Relaxed structures: Pnma GeS(001) on Fm-3m SrO(100)

1 cell of GeS(001) on 3 of SrO(100), with [010] along [011]; the film is strained by +3.8% and +1.1% in the plane and −1.8% along its normal. The learned potential PET-MAD placed the film on the substrate, for up to three pairs of terminations. DFT then relaxed up to 6 Å on each side of the interface, with the rest of the substrate held and the rest of the film rigid, and the same atoms of each slab alone.

The interface (20 Ge, 21 O, 20 S and 21 Sr atoms), relaxed in r2SCAN+rVV10:
82
Lattice="3.6408 0 0 0 10.9224 0 0 0 53.76" pbc="T T F"
Sr 3.64 0 7.007
Sr 3.64 3.641 7.007
Sr 3.64 7.282 7.007
O 1.819 1.816 7.078
O 1.819 5.457 7.078
O 1.819 9.098 7.078
O 3.639 0.001 9.559
Sr 1.821 1.822 9.557
O 3.639 3.642 9.559
Sr 1.821 5.463 9.557
O 3.639 7.283 9.559
Sr 1.821 9.104 9.557
Sr 0 0 12.139
O 1.82 1.82 12.139
Sr 0 3.641 12.139
O 1.82 5.461 12.139
Sr 0 7.282 12.139
O 1.82 9.102 12.139
O 0 0 14.713
Sr 1.82 1.82 14.713
O 0 3.641 14.713
Sr 1.82 5.461 14.713
O 0 7.282 14.713
Sr 1.82 9.102 14.713
Sr 0 0 17.288
O 1.82 1.82 17.288
Sr 0 3.641 17.288
O 1.82 5.461 17.288
Sr 0 7.282 17.288
O 1.82 9.102 17.288
O 0.002 0.009 19.83
Sr 1.822 1.777 19.848
Sr 1.823 9.136 19.82
O 0.002 3.68 19.91
Sr 1.822 5.467 19.896
O 0.003 7.241 19.916
O 1.828 9.131 22.198
O 1.822 1.771 22.293
Sr 0.002 3.429 22.445
Sr 0.007 7.537 22.48
O 1.822 5.423 22.639
Sr 0.003 10.896 22.555
Ge 1.825 5.694 24.489
S 0 4.369 25.214
S 0.039 9.018 25.184
Ge 1.861 7.895 26.237
Ge 1.995 1.289 26.898
S 0.177 2.224 28.215
S 1.977 10.12 28.153
Ge 0.183 4.701 28.554
Ge 0.163 10.323 29.784
S 2.004 4.506 30.165
S 0.171 7.922 30.22
Ge 1.998 2.141 30.788
Ge 1.993 7.605 31.834
S 0.175 2.439 32.379
S 1.987 9.993 32.413
Ge 0.171 4.826 32.949
Ge 0.168 10.284 34
S 1.994 4.529 34.538
S 0.174 7.895 34.571
Ge 1.998 2.141 35.119
Ge 1.993 7.605 36.165
S 0.175 2.439 36.71
S 1.987 9.993 36.745
Ge 0.171 4.826 37.28
Ge 0.168 10.284 38.331
S 1.994 4.529 38.869
S 0.174 7.895 38.902
Ge 1.998 2.141 39.45
Ge 1.993 7.605 40.496
S 0.175 2.439 41.041
S 1.992 9.978 41.097
Ge 0.172 4.775 41.763
Ge 0.172 10.346 42.663
S 1.992 4.444 43.345
S 0.18 7.972 43.393
Ge 1.994 2.058 43.838
Ge 1.997 7.745 44.972
S 0.172 2.297 45.445
S 1.999 10.165 45.403
Ge 0.178 0.232 46.684

The strained slab of Pnma GeS(001) alone (20 Ge and 20 S atoms), relaxed in r2SCAN+rVV10:
40
Lattice="3.6408 0 0 0 10.9224 0 0 0 35.84" pbc="T T F"
Ge 0.198 5.672 6.945
S 0.194 7.763 8.125
S 2.018 4.728 8.253
Ge 2.019 2.29 8.616
Ge 2.014 7.519 9.743
S 0.198 2.485 10.204
S 2.012 9.906 10.208
Ge 0.197 4.883 10.9
Ge 0.191 10.227 11.798
S 2.017 4.525 12.468
S 0.193 7.89 12.524
Ge 2.018 2.156 13.069
Ge 2.014 7.62 14.115
S 0.196 2.455 14.66
S 2.007 10.008 14.695
Ge 0.192 4.842 15.23
Ge 0.189 10.299 16.282
S 2.014 4.545 16.819
S 0.194 7.91 16.853
Ge 2.018 2.156 17.401
Ge 2.014 7.62 18.446
S 0.196 2.455 18.992
S 2.007 10.008 19.026
Ge 0.192 4.842 19.561
Ge 0.189 10.299 20.613
S 2.014 4.545 21.151
S 0.194 7.91 21.184
Ge 2.018 2.156 21.732
Ge 2.014 7.62 22.777
S 0.196 2.455 23.323
S 2.013 9.994 23.378
Ge 0.192 4.79 24.045
Ge 0.192 10.362 24.944
S 2.012 4.46 25.627
S 0.2 7.987 25.675
Ge 2.015 2.074 26.12
Ge 2.018 7.76 27.254
S 0.192 2.312 27.726
S 2.019 10.181 27.684
Ge 0.198 0.248 28.965
